Relaxed surfaces of Ni5As4S2 (P-3m1)

Miller indices refer to the conventional cell with roughly a = 3.5 Å, c = 15.0 Å. A slab's termination, or an adsorbate's site, needn't be the most stable one. Unless it was free, the lattice is the bulk crystal's, which may come from another functional.

A (0001) slab (4 As, 5 Ni and 2 S atoms), relaxed in RPBE:
11
Lattice="3.5562 0 0 -1.7781 3.0797 0 0 0 26.2994" pbc="T T F"
S 1.778 1.027 6.883
Ni 0 0 7.901
As 0 2.053 9.176
Ni 0 0 10.52
As 1.778 1.027 11.847
Ni 0 0 13.15
As 0 2.053 14.452
Ni 0 0 15.78
As 1.778 1.027 17.123
Ni 0 0 18.398
S 0 2.053 19.417

A (0001) slab with H added as an adsorbate (12 As, 1 H, 15 Ni and 6 S atoms), relaxed in RPBE with the first 24 atoms held:
34
Lattice="0 6.1595 0 -5.3342 3.0797 0 0 0 26.2994" pbc="T T F"
S -1.778 1.027 5.633
S -3.556 4.106 5.633
S 0 4.106 5.633
Ni 0 0 6.651
Ni -1.778 3.08 6.651
Ni -3.556 6.159 6.651
As -3.556 2.053 7.926
As 0 2.053 7.926
As -1.778 5.133 7.926
Ni 0 0 9.27
Ni -1.778 3.08 9.27
Ni -3.556 6.159 9.27
As -1.778 1.027 10.597
As -3.556 4.106 10.597
As 0 4.106 10.597
Ni 0 0 11.9
Ni -1.778 3.08 11.9
Ni -3.556 6.159 11.9
As -3.556 2.053 13.202
As 0 2.053 13.202
As -1.778 5.133 13.202
Ni 0 0 14.53
Ni -1.778 3.08 14.53
Ni -3.556 6.159 14.53
As -3.541 4.098 15.843
As 0 4.123 15.843
As -1.793 7.178 15.843
Ni -1.809 3.098 17.16
Ni 0 6.123 17.161
Ni -3.525 6.177 17.16
S -3.556 2.053 18.192
S 0 2.054 18.165
S -1.778 5.132 18.192
H 0 2.055 19.531

A (0001) slab with H added as an adsorbate (12 As, 1 H, 15 Ni and 6 S atoms), relaxed in RPBE with the first 24 atoms held:
34
Lattice="0 6.1595 0 -5.3342 3.0797 0 0 0 26.2994" pbc="T T F"
S -1.778 1.027 5.633
S -3.556 4.106 5.633
S 0 4.106 5.633
Ni 0 0 6.651
Ni -1.778 3.08 6.651
Ni -3.556 6.159 6.651
As -3.556 2.053 7.926
As 0 2.053 7.926
As -1.778 5.133 7.926
Ni 0 0 9.27
Ni -1.778 3.08 9.27
Ni -3.556 6.159 9.27
As -1.778 1.027 10.597
As -3.556 4.106 10.597
As 0 4.106 10.597
Ni 0 0 11.9
Ni -1.778 3.08 11.9
Ni -3.556 6.159 11.9
As -3.556 2.053 13.202
As 0 2.053 13.202
As -1.778 5.133 13.202
Ni 0 0 14.53
Ni -1.778 3.08 14.53
Ni -3.556 6.159 14.53
As -3.556 4.087 15.741
As -1.795 1.046 15.95
As -5.317 7.205 15.95
Ni -3.556 6.028 17.088
Ni -5.283 3.183 17.184
Ni -1.829 3.183 17.184
S -0.008 2.177 18.183
S -1.77 5.257 18.183
S -3.556 2.444 18.544
H -3.556 3.462 19.453
